Relaxed structures: Fm-3m BaF2(111) on Cmcm CsCuO(010)

7 cells of BaF2(111) on 4 of CsCuO(010), with [1-21] along [101]; the film is strained by +4.5% and −1.6% in the plane and −1.1% along its normal. The learned potential PET-MAD placed the film on the substrate, for up to three pairs of terminations. DFT then relaxed up to 6 Å on each side of the interface, with the rest of the substrate held and the rest of the film rigid, and the same atoms of each slab alone.

The interface (42 Ba, 40 Cs, 40 Cu, 84 F and 40 O atoms), relaxed in r2SCAN+rVV10:
246
Lattice="4.9161 6.0065 0 -9.8321 12.0131 0 0 0 60.48" pbc="T T F"
Cs -1.25 3.019 7.361
Cs -6.166 9.025 7.361
Cs -1.25 9.025 7.361
Cs -6.166 15.032 7.361
O -1.229 6.04 7.914
O 3.687 6.04 7.914
O -6.146 12.046 7.914
O -1.229 12.046 7.914
Cu 0.008 0.011 9.217
Cu -4.908 6.018 9.217
Cu -2.464 6.021 9.223
Cu 0.008 6.018 9.217
Cu 2.452 6.021 9.223
Cu -7.38 12.028 9.223
Cu -4.908 12.024 9.217
Cu -2.464 12.028 9.223
O -3.689 5.999 10.568
O 1.228 5.999 10.568
O -8.604 12.006 10.568
O -3.688 12.006 10.568
Cs 1.223 3.006 11.11
Cs -3.693 9.012 11.11
Cs 1.223 9.012 11.11
Cs -3.693 15.019 11.11
Cs -1.229 6.007 12.493
Cs 3.687 6.007 12.493
Cs -6.145 12.013 12.493
Cs -1.229 12.013 12.493
O -1.229 3.003 12.987
O -6.145 9.01 12.987
O -1.229 9.01 12.987
O -6.145 15.016 12.987
Cu -2.458 3.003 14.331
Cu 0 3.003 14.331
Cu 2.458 3.003 14.331
Cu -7.374 9.01 14.331
Cu -4.916 9.01 14.331
Cu -2.458 9.01 14.331
Cu 0 9.01 14.331
Cu -4.916 15.016 14.331
O 1.229 3.003 15.676
O -3.687 9.01 15.676
O 1.229 9.01 15.676
O -3.687 15.016 15.676
Cs -3.687 6.007 16.17
Cs 1.229 6.007 16.17
Cs -8.603 12.013 16.17
Cs -3.687 12.013 16.17
Cs -1.229 3.003 17.602
Cs -6.145 9.01 17.602
Cs -1.229 9.01 17.602
Cs -6.145 15.016 17.602
O -1.229 6.007 18.096
O 3.687 6.007 18.096
O -6.145 12.013 18.096
O -1.229 12.013 18.096
Cu 0 0 19.44
Cu -4.916 6.007 19.44
Cu -2.458 6.007 19.44
Cu 0 6.007 19.44
Cu 2.458 6.007 19.44
Cu -7.374 12.013 19.44
Cu -4.916 12.013 19.44
Cu -2.458 12.013 19.44
O -3.687 6.007 20.785
O 1.229 6.007 20.785
O -8.603 12.013 20.785
O -3.687 12.013 20.785
Cs 1.229 3.003 21.278
Cs -3.687 9.01 21.278
Cs 1.229 9.01 21.278
Cs -3.687 15.016 21.278
Cs -1.229 6.007 22.711
Cs 3.687 6.007 22.711
Cs -6.145 12.013 22.711
Cs -1.229 12.013 22.711
O -1.229 3.003 23.205
O -6.145 9.01 23.205
O -1.229 9.01 23.205
O -6.145 15.016 23.205
Cu -2.458 3.003 24.549
Cu 0 3.003 24.549
Cu 2.458 3.003 24.549
Cu -7.374 9.01 24.549
Cu -4.916 9.01 24.549
Cu -2.458 9.01 24.549
Cu 0 9.01 24.549
Cu -4.916 15.016 24.549
O 1.229 3.003 25.893
O -3.687 9.01 25.893
O 1.229 9.01 25.893
O -3.687 15.016 25.893
Cs -3.687 6.007 26.387
Cs 1.229 6.007 26.387
Cs -8.603 12.013 26.387
Cs -3.687 12.013 26.387
Cs -1.209 2.993 27.729
Cs -1.222 9.042 27.718
Cs -6.089 9.02 27.782
Cs -6.221 14.979 27.754
O -1.276 6.023 28.203
O 3.676 5.968 28.228
O -6.006 11.992 28.427
O -1.275 12.044 28.384
Cu -0.034 5.968 29.532
Cu -0.012 0.05 29.561
Cu 2.446 5.915 29.578
Cu -2.459 5.991 29.59
Cu -4.917 6.03 29.688
Cu -7.323 12.086 29.673
Cu -4.859 11.977 29.838
Cu -2.426 12.051 29.788
Cs -3.786 15.066 30.822
O 1.177 5.91 30.854
Cs 1.24 8.946 30.938
O -8.64 12.11 30.891
O -3.638 6.001 30.955
Cs -3.245 9.006 31.126
O -3.612 12.036 31.173
Cs 0.837 2.985 31.404
F -2.154 3.213 33.25
F -1.564 7.725 33.326
F -5.155 9.909 33.288
F -4.445 14.518 33.454
F 1.944 4.847 33.631
F -0.94 11.768 33.633
F -8.603 12.819 33.814
Ba -3.509 12.06 33.908
Ba -0.644 5.338 34.113
Ba 3.557 6.893 34.209
Ba -7.636 10.465 34.231
Ba -4.253 7.688 34.272
Ba -0.004 9.566 34.36
Ba -6.906 14.664 34.435
F 0.207 3.018 35.091
F -3.159 5.444 35.103
F 0.998 7.256 35.068
F -2.591 9.744 35.069
F -5.937 12.303 35.09
F -1.857 14.101 35.059
F -5.281 16.658 35.157
F -0.666 5.311 36.796
F 3.526 6.978 36.836
F -7.673 10.426 36.846
F -3.479 12.119 36.83
F -4.204 7.8 36.858
F 0.02 9.558 36.902
F -6.982 14.696 36.961
Ba 0.255 2.96 37.707
Ba 0.979 7.222 37.734
Ba -2.57 9.83 37.713
Ba -6.002 12.36 37.742
Ba -1.867 14.073 37.696
Ba -3.215 5.526 37.755
Ba -5.314 16.699 37.763
F -2.286 3.201 38.596
F 1.927 4.917 38.596
F -1.584 7.492 38.596
F -5.096 10.066 38.596
F -0.882 11.782 38.596
F -8.607 12.64 38.596
F -4.393 14.356 38.596
F 0.267 2.97 40.386
F -3.244 5.544 40.386
F 0.969 7.261 40.386
F -2.542 9.835 40.386
F -6.054 12.409 40.386
F -1.84 14.125 40.386
F -5.351 16.699 40.386
Ba -2.297 3.229 41.25
Ba 1.917 4.945 41.25
Ba -1.595 7.519 41.25
Ba -5.106 10.093 41.25
Ba -0.893 11.809 41.25
Ba -8.618 12.668 41.25
Ba -4.404 14.384 41.25
F -0.648 5.203 42.113
F 3.566 6.92 42.113
F -4.159 7.778 42.113
F 0.055 9.494 42.113
F -7.671 10.352 42.113
F -3.457 12.068 42.113
F -6.968 14.642 42.113
F -2.308 3.256 43.903
F 1.906 4.972 43.903
F -1.606 7.546 43.903
F -5.117 10.121 43.903
F -0.903 11.837 43.903
F -8.629 12.695 43.903
F -4.415 14.411 43.903
Ba -0.658 5.231 44.767
Ba 3.555 6.947 44.767
Ba -4.17 7.805 44.767
Ba 0.044 9.521 44.767
Ba -7.682 10.379 44.767
Ba -3.468 12.095 44.767
Ba -6.979 14.67 44.767
F 0.289 2.915 45.629
F -3.223 5.489 45.629
F 0.991 7.206 45.629
F -2.521 9.78 45.629
F -6.032 12.354 45.629
F -1.818 14.07 45.629
F -5.33 16.644 45.629
F -0.669 5.258 47.419
F 3.544 6.974 47.419
F -4.181 7.832 47.419
F 0.033 9.549 47.419
F -7.692 10.407 47.419
F -3.479 12.123 47.419
F -6.99 14.697 47.419
Ba 0.273 2.937 48.295
Ba -3.238 5.511 48.295
Ba 0.976 7.227 48.295
Ba -2.536 9.802 48.295
Ba -6.047 12.376 48.295
Ba -1.833 14.092 48.295
Ba -5.345 16.666 48.295
F -2.283 3.197 49.181
F 1.931 4.913 49.181
F -1.581 7.487 49.181
F -5.092 10.062 49.181
F -0.878 11.778 49.181
F -8.604 12.636 49.181
F -4.39 14.352 49.181
F 0.271 2.955 50.924
F -3.241 5.529 50.924
F 0.973 7.245 50.924
F -2.539 9.82 50.924
F -6.05 12.394 50.924
F -1.836 14.11 50.924
F -5.348 16.684 50.924
Ba -2.297 3.216 51.807
Ba 1.917 4.932 51.807
Ba -1.595 7.506 51.807
Ba -5.106 10.08 51.807
Ba -0.892 11.796 51.807
Ba -8.618 12.654 51.807
Ba -4.404 14.371 51.807
F -0.648 5.206 52.594
F 3.565 6.922 52.594
F -4.16 7.78 52.594
F 0.054 9.496 52.594
F -7.671 10.354 52.594
F -3.458 12.07 52.594
F -6.969 14.645 52.594

The strained slab of Fm-3m BaF2(111) alone (42 Ba and 84 F atoms), relaxed in r2SCAN+rVV10:
126
Lattice="4.9161 6.0065 0 -9.8321 12.0131 0 0 0 33.6" pbc="T T F"
F -2.3 3.232 7.214
F 1.911 4.943 7.214
F -1.602 7.521 7.215
F -5.114 10.094 7.216
F -0.899 11.812 7.216
F -8.634 12.666 7.22
F -4.411 14.382 7.215
Ba -0.664 5.218 8.002
Ba 3.553 6.933 8.001
Ba -4.176 7.791 8.003
Ba 0.038 9.508 8.003
Ba -7.689 10.363 8.005
Ba -3.473 12.081 8.006
Ba -6.987 14.655 8.005
F 0.288 2.906 8.885
F -3.224 5.478 8.883
F 0.991 7.196 8.882
F -2.521 9.768 8.885
F -6.034 12.343 8.884
F -1.82 14.059 8.884
F -5.334 16.628 8.886
F -0.669 5.245 10.627
F 3.545 6.96 10.627
F -4.182 7.819 10.628
F 0.033 9.535 10.626
F -7.692 10.394 10.626
F -3.479 12.11 10.629
F -6.991 14.683 10.628
Ba 0.276 2.927 11.515
Ba -3.234 5.502 11.514
Ba 0.98 7.217 11.513
Ba -2.532 9.792 11.515
Ba -6.045 12.366 11.515
Ba -1.828 14.082 11.516
Ba -5.341 16.655 11.515
F -2.283 3.183 12.389
F 1.931 4.899 12.389
F -1.581 7.474 12.389
F -5.092 10.048 12.389
F -0.878 11.764 12.389
F -8.604 12.622 12.389
F -4.39 14.338 12.389
F 0.27 2.952 14.179
F -3.241 5.526 14.179
F 0.973 7.243 14.179
F -2.539 9.817 14.179
F -6.05 12.391 14.179
F -1.836 14.107 14.179
F -5.348 16.682 14.179
Ba -2.294 3.211 15.043
Ba 1.92 4.927 15.043
Ba -1.591 7.501 15.043
Ba -5.103 10.075 15.043
Ba -0.889 11.792 15.043
Ba -8.614 12.65 15.043
Ba -4.401 14.366 15.043
F -0.644 5.185 15.905
F 3.57 6.902 15.905
F -4.156 7.76 15.905
F 0.058 9.476 15.905
F -7.667 10.334 15.905
F -3.453 12.05 15.905
F -6.965 14.624 15.905
F -2.305 3.238 17.695
F 1.909 4.954 17.695
F -1.602 7.529 17.695
F -5.114 10.103 17.695
F -0.9 11.819 17.695
F -8.625 12.677 17.695
F -4.412 14.393 17.695
Ba -0.655 5.213 18.559
Ba 3.559 6.929 18.559
Ba -4.167 7.787 18.559
Ba 0.047 9.503 18.559
Ba -7.678 10.361 18.559
Ba -3.464 12.078 18.559
Ba -6.976 14.652 18.559
F 0.292 2.897 19.422
F -3.219 5.471 19.422
F 0.994 7.188 19.422
F -2.517 9.762 19.422
F -6.029 12.336 19.422
F -1.815 14.052 19.422
F -5.326 16.627 19.422
F -0.666 5.24 21.212
F 3.548 6.957 21.212
F -4.177 7.815 21.212
F 0.036 9.531 21.212
F -7.689 10.389 21.212
F -3.475 12.105 21.212
F -6.987 14.679 21.212
Ba 0.277 2.919 22.087
Ba -3.235 5.493 22.087
Ba 0.979 7.21 22.087
Ba -2.532 9.784 22.087
Ba -6.044 12.358 22.087
Ba -1.83 14.074 22.087
Ba -5.341 16.648 22.087
F -2.279 3.179 22.973
F 1.934 4.895 22.973
F -1.577 7.469 22.973
F -5.088 10.044 22.973
F -0.875 11.76 22.973
F -8.6 12.618 22.973
F -4.386 14.334 22.973
F 0.274 2.937 24.717
F -3.237 5.511 24.717
F 0.977 7.228 24.717
F -2.535 9.802 24.717
F -6.047 12.376 24.717
F -1.833 14.092 24.717
F -5.344 16.666 24.717
Ba -2.293 3.198 25.599
Ba 1.92 4.914 25.599
Ba -1.591 7.488 25.599
Ba -5.103 10.062 25.599
Ba -0.889 11.778 25.599
Ba -8.614 12.637 25.599
Ba -4.4 14.353 25.599
F -0.645 5.188 26.386
F 3.569 6.904 26.386
F -4.156 7.762 26.386
F 0.057 9.478 26.386
F -7.668 10.336 26.386
F -3.454 12.052 26.386
F -6.965 14.627 26.386
